Relaxed structures from a DFT study of CH3CHCH2N(CH3)CH3 adsorbed on Al-terminated θ-CuAl2(001)

They can include metastable forms and reference structures, such as a clean host or a free molecule. Learned potentials proposed many of the starting structures, and made any amorphous part.

A slab (Al64C5Cu24H12N), relaxed in rev-vdW-DF2 with the first 48 atoms held:
106
Lattice="12.0884 0 0 0 12.0884 0 0 0 25" pbc="T T F"
Al 3.979 0.957 6
Al 10.023 0.957 6
Al 0.957 2.065 6
Al 7.001 2.065 6
Al 5.088 3.979 6
Al 11.132 3.979 6
Al 2.065 5.088 6
Al 8.11 5.088 6
Al 3.979 7.001 6
Al 10.023 7.001 6
Al 0.957 8.11 6
Al 7.001 8.11 6
Al 5.088 10.023 6
Al 11.132 10.023 6
Al 2.065 11.132 6
Al 8.11 11.132 6
Cu 0 0 7.218
Cu 6.044 0 7.218
Cu 3.022 3.022 7.218
Cu 9.066 3.022 7.218
Cu 0 6.044 7.218
Cu 6.044 6.044 7.218
Cu 3.022 9.066 7.218
Cu 9.066 9.066 7.218
Al 2.065 0.957 8.435
Al 8.11 0.957 8.435
Al 5.088 2.065 8.435
Al 11.132 2.065 8.435
Al 0.957 3.979 8.435
Al 7.001 3.979 8.435
Al 3.979 5.088 8.435
Al 10.023 5.088 8.435
Al 2.065 7.001 8.435
Al 8.11 7.001 8.435
Al 5.088 8.11 8.435
Al 11.132 8.11 8.435
Al 0.957 10.023 8.435
Al 7.001 10.023 8.435
Al 3.979 11.132 8.435
Al 10.023 11.132 8.435
Cu 0 0 9.653
Cu 6.044 0 9.653
Cu 3.022 3.022 9.653
Cu 9.066 3.022 9.653
Cu 0 6.044 9.653
Cu 6.044 6.044 9.653
Cu 3.022 9.066 9.653
Cu 9.066 9.066 9.653
Al 10.002 0.938 10.812
Al 3.974 0.95 10.806
Al 0.949 2.092 10.81
Al 6.988 2.073 10.809
Al 5.091 3.979 10.835
Al 11.152 3.982 10.818
Al 2.082 5.129 10.762
Al 8.11 5.096 10.812
Al 3.97 7.024 10.817
Al 10.008 6.991 10.807
Al 6.971 8.106 10.775
Al 5.085 9.992 10.779
Al 11.148 9.998 10.797
Al 2.077 11.148 10.8
Al 0.976 8.096 10.864
Al 8.102 11.12 10.859
Cu 12.079 0.031 12.111
Cu 3.039 3.02 12.118
Cu 9.078 3.022 12.119
Cu 0.019 6.079 12.141
Cu 3.003 9.054 12.145
Cu 9.013 9.065 12.134
Cu 6.055 12.043 12.134
Cu 5.997 6.059 12.159
Al 3.761 5.229 12.962
Al 6.734 9.747 13.018
Al 3.927 11.178 13.049
Al 8.151 0.921 13.101
Al 2.079 0.95 13.105
Al 5.14 2.071 13.098
Al 11.202 2.147 13.081
Al 6.983 3.944 13.1
Al 0.981 4.008 13.104
Al 10.008 5.111 13.102
Al 8.129 6.945 13.071
Al 11.123 8.179 13.073
Al 0.898 10.048 13.07
Al 10.006 11.149 13.107
Al 4.796 7.907 13.449
Al 1.872 7.193 13.462
C 1.962 7.332 15.502
N 4.498 7.78 15.569
H 3.565 5.904 15.733
H 5.864 6.165 15.737
H 3.472 9.639 15.681
H 6.603 7.792 15.84
H 1.734 8.375 15.783
H 5.247 9.743 15.838
H 1.063 5.366 15.883
H 11.987 6.703 15.879
C 3.335 6.944 16.031
C 5.737 7.182 16.133
C 4.359 9.156 16.109
C 0.923 6.424 16.171
H 3.354 6.973 17.143
H 5.67 7.145 17.234
H 4.261 9.117 17.208
H 0.981 6.469 17.275

A slab (Al64C5Cu24H12N), relaxed in rev-vdW-DF2 with the first 48 atoms held:
106
Lattice="12.0884 0 0 0 12.0884 0 0 0 25" pbc="T T F"
Al 3.979 0.957 6
Al 10.023 0.957 6
Al 0.957 2.065 6
Al 7.001 2.065 6
Al 5.088 3.979 6
Al 11.132 3.979 6
Al 2.065 5.088 6
Al 8.11 5.088 6
Al 3.979 7.001 6
Al 10.023 7.001 6
Al 0.957 8.11 6
Al 7.001 8.11 6
Al 5.088 10.023 6
Al 11.132 10.023 6
Al 2.065 11.132 6
Al 8.11 11.132 6
Cu 0 0 7.218
Cu 6.044 0 7.218
Cu 3.022 3.022 7.218
Cu 9.066 3.022 7.218
Cu 0 6.044 7.218
Cu 6.044 6.044 7.218
Cu 3.022 9.066 7.218
Cu 9.066 9.066 7.218
Al 2.065 0.957 8.435
Al 8.11 0.957 8.435
Al 5.088 2.065 8.435
Al 11.132 2.065 8.435
Al 0.957 3.979 8.435
Al 7.001 3.979 8.435
Al 3.979 5.088 8.435
Al 10.023 5.088 8.435
Al 2.065 7.001 8.435
Al 8.11 7.001 8.435
Al 5.088 8.11 8.435
Al 11.132 8.11 8.435
Al 0.957 10.023 8.435
Al 7.001 10.023 8.435
Al 3.979 11.132 8.435
Al 10.023 11.132 8.435
Cu 0 0 9.653
Cu 6.044 0 9.653
Cu 3.022 3.022 9.653
Cu 9.066 3.022 9.653
Cu 0 6.044 9.653
Cu 6.044 6.044 9.653
Cu 3.022 9.066 9.653
Cu 9.066 9.066 9.653
Al 3.962 0.959 10.815
Al 0.953 2.101 10.773
Al 6.992 2.075 10.807
Al 5.091 3.973 10.827
Al 11.155 3.984 10.78
Al 8.118 5.08 10.815
Al 3.932 6.976 10.753
Al 10.003 6.969 10.799
Al 0.968 8.104 10.829
Al 6.977 8.117 10.816
Al 5.081 10.006 10.824
Al 11.152 10.021 10.792
Al 2.074 11.15 10.808
Al 8.125 11.15 10.811
Al 10.031 0.963 10.857
Al 2.025 5.081 10.857
Cu 12.081 0.06 12.132
Cu 9.095 2.999 12.129
Cu 6.055 6.027 12.118
Cu 9.032 9.062 12.114
Cu 6.031 12.081 12.12
Cu 3.003 3.082 12.151
Cu 0.016 6.063 12.151
Cu 2.987 9.044 12.152
Al 11.384 2.332 13.021
Al 3.855 5.312 12.971
Al 11.14 8.197 13.001
Al 8.134 0.904 13.101
Al 2.091 0.977 13.09
Al 5.108 2.093 13.099
Al 6.991 3.924 13.104
Al 10.035 5.071 13.111
Al 8.168 6.931 13.082
Al 5.077 8.093 13.084
Al 6.927 9.967 13.088
Al 0.907 10.052 13.073
Al 10 11.143 13.105
Al 3.922 11.175 13.09
Al 1.904 7.139 13.41
Al 1.168 4.26 13.533
C 1.398 4.54 15.553
H 11.735 6.656 15.605
N 1.729 7.089 15.553
H 3.247 5.644 15.72
H 3.052 3.123 15.814
H 3.665 7.932 15.768
H 0.07 8.375 15.832
H 2.325 9.115 15.778
H 1.442 2.383 15.931
H 0.358 4.617 15.924
C 2.193 5.743 16.038
C 0.362 7.345 16.072
C 2.639 8.118 16.118
C 2.023 3.285 16.179
H 2.193 5.795 17.15
H 0.348 7.202 17.167
H 2.618 8.078 17.221
H 2.07 3.353 17.283

A slab (Al64C5Cu24H12N), relaxed in rev-vdW-DF2 with the first 48 atoms held:
106
Lattice="12.0884 0 0 0 12.0884 0 0 0 25" pbc="T T F"
Al 3.979 0.957 6
Al 10.023 0.957 6
Al 0.957 2.065 6
Al 7.001 2.065 6
Al 5.088 3.979 6
Al 11.132 3.979 6
Al 2.065 5.088 6
Al 8.11 5.088 6
Al 3.979 7.001 6
Al 10.023 7.001 6
Al 0.957 8.11 6
Al 7.001 8.11 6
Al 5.088 10.023 6
Al 11.132 10.023 6
Al 2.065 11.132 6
Al 8.11 11.132 6
Cu 0 0 7.218
Cu 6.044 0 7.218
Cu 3.022 3.022 7.218
Cu 9.066 3.022 7.218
Cu 0 6.044 7.218
Cu 6.044 6.044 7.218
Cu 3.022 9.066 7.218
Cu 9.066 9.066 7.218
Al 2.065 0.957 8.435
Al 8.11 0.957 8.435
Al 5.088 2.065 8.435
Al 11.132 2.065 8.435
Al 0.957 3.979 8.435
Al 7.001 3.979 8.435
Al 3.979 5.088 8.435
Al 10.023 5.088 8.435
Al 2.065 7.001 8.435
Al 8.11 7.001 8.435
Al 5.088 8.11 8.435
Al 11.132 8.11 8.435
Al 0.957 10.023 8.435
Al 7.001 10.023 8.435
Al 3.979 11.132 8.435
Al 10.023 11.132 8.435
Cu 0 0 9.653
Cu 6.044 0 9.653
Cu 3.022 3.022 9.653
Cu 9.066 3.022 9.653
Cu 0 6.044 9.653
Cu 6.044 6.044 9.653
Cu 3.022 9.066 9.653
Cu 9.066 9.066 9.653
Al 3.967 0.939 10.806
Al 9.983 0.949 10.752
Al 0.931 2.071 10.817
Al 5.112 3.958 10.789
Al 11.127 3.96 10.825
Al 2.079 5.101 10.814
Al 8.124 5.114 10.802
Al 3.98 6.998 10.848
Al 10.013 7.008 10.816
Al 0.949 8.119 10.81
Al 7.006 8.142 10.768
Al 5.115 10.03 10.773
Al 11.136 10.017 10.833
Al 2.079 11.132 10.809
Al 8.086 11.143 10.806
Al 7.02 2.046 10.86
Cu 6.07 0.023 12.149
Cu 2.991 3.019 12.114
Cu 9.033 3.013 12.149
Cu 12.084 6.032 12.122
Cu 6.042 6.104 12.129
Cu 3.062 9.049 12.13
Cu 0.008 12.072 12.123
Cu 9.053 9.127 12.159
Al 9.86 11.378 12.926
Al 6.929 3.999 13.048
Al 5.351 8.374 12.988
Al 2.107 0.903 13.091
Al 11.101 2.044 13.112
Al 5.074 2.128 13.06
Al 0.876 3.908 13.085
Al 3.964 5.093 13.105
Al 9.975 5.135 13.093
Al 2.102 6.949 13.099
Al 8.137 7.024 13.098
Al 11.164 8.13 13.101
Al 0.953 9.967 13.098
Al 3.982 11.141 13.091
Al 7.914 1.18 13.488
Al 7.195 10.305 13.456
C 7.807 1.066 15.528
N 7.321 10.608 15.588
H 5.896 0.062 15.667
H 9.426 10.926 15.652
H 8.856 0.877 15.827
H 8.911 9.229 15.822
H 5.338 9.901 15.888
H 6.308 2.59 16.024
H 7.97 3.205 15.96
H 6.601 8.642 15.962
C 6.936 12.003 16.013
C 8.672 10.265 16.099
C 6.356 9.678 16.234
C 7.357 2.339 16.256
H 6.905 11.986 17.126
H 8.696 10.371 17.198
H 6.406 9.796 17.331
H 7.439 2.233 17.354

A slab (Al64C5Cu24H12N), relaxed in rev-vdW-DF2 with the first 48 atoms held:
106
Lattice="12.0884 0 0 0 12.0884 0 0 0 25" pbc="T T F"
Al 3.979 0.957 6
Al 10.023 0.957 6
Al 0.957 2.065 6
Al 7.001 2.065 6
Al 5.088 3.979 6
Al 11.132 3.979 6
Al 2.065 5.088 6
Al 8.11 5.088 6
Al 3.979 7.001 6
Al 10.023 7.001 6
Al 0.957 8.11 6
Al 7.001 8.11 6
Al 5.088 10.023 6
Al 11.132 10.023 6
Al 2.065 11.132 6
Al 8.11 11.132 6
Cu 0 0 7.218
Cu 6.044 0 7.218
Cu 3.022 3.022 7.218
Cu 9.066 3.022 7.218
Cu 0 6.044 7.218
Cu 6.044 6.044 7.218
Cu 3.022 9.066 7.218
Cu 9.066 9.066 7.218
Al 2.065 0.957 8.435
Al 8.11 0.957 8.435
Al 5.088 2.065 8.435
Al 11.132 2.065 8.435
Al 0.957 3.979 8.435
Al 7.001 3.979 8.435
Al 3.979 5.088 8.435
Al 10.023 5.088 8.435
Al 2.065 7.001 8.435
Al 8.11 7.001 8.435
Al 5.088 8.11 8.435
Al 11.132 8.11 8.435
Al 0.957 10.023 8.435
Al 7.001 10.023 8.435
Al 3.979 11.132 8.435
Al 10.023 11.132 8.435
Cu 0 0 9.653
Cu 6.044 0 9.653
Cu 3.022 3.022 9.653
Cu 9.066 3.022 9.653
Cu 0 6.044 9.653
Cu 6.044 6.044 9.653
Cu 3.022 9.066 9.653
Cu 9.066 9.066 9.653
Al 3.964 0.942 10.789
Al 10.028 0.946 10.827
Al 0.941 2.094 10.802
Al 6.987 2.083 10.809
Al 11.146 3.989 10.821
Al 2.068 5.122 10.766
Al 8.117 5.097 10.809
Al 3.953 7.008 10.775
Al 10.015 6.994 10.819
Al 6.985 8.11 10.811
Al 5.096 9.999 10.808
Al 11.181 9.999 10.754
Al 2.053 11.12 10.835
Al 8.131 11.143 10.813
Al 5.085 3.981 10.851
Al 0.996 8.101 10.854
Cu 9.079 3.022 12.122
Cu 3.032 3.079 12.126
Cu 6.014 6.026 12.128
Cu 0.019 6.101 12.149
Cu 9.054 9.056 12.117
Cu 6.073 12.082 12.112
Cu 2.99 9.083 12.158
Cu 0.033 12.078 12.161
Al 2.148 0.964 13.022
Al 3.729 5.348 12.996
Al 11.251 8.314 12.953
Al 8.163 0.921 13.095
Al 5.111 2.072 13.101
Al 11.2 2.134 13.086
Al 6.971 3.928 13.099
Al 0.954 4.022 13.11
Al 10 5.123 13.104
Al 8.117 6.954 13.099
Al 5.067 8.098 13.11
Al 6.941 9.954 13.081
Al 10.012 11.142 13.065
Al 3.989 11.181 13.052
Al 1.072 10.162 13.41
Al 1.843 7.275 13.537
C 1.696 7.621 15.56
H 3.095 9.273 15.644
N 1.19 10.155 15.564
H 11.443 9.079 15.714
H 1.114 0.173 15.815
H 0.649 7.414 15.844
H 2.76 11.568 15.791
H 11.3 10.848 15.863
C 2.081 9.027 16.009
H 2.325 5.59 16.093
H 3.651 6.762 16.076
C 11.916 9.977 16.128
C 1.732 11.412 16.14
C 2.585 6.632 16.33
H 2.117 9.082 17.121
H 11.978 9.892 17.227
H 1.72 11.352 17.243
H 2.488 6.763 17.425
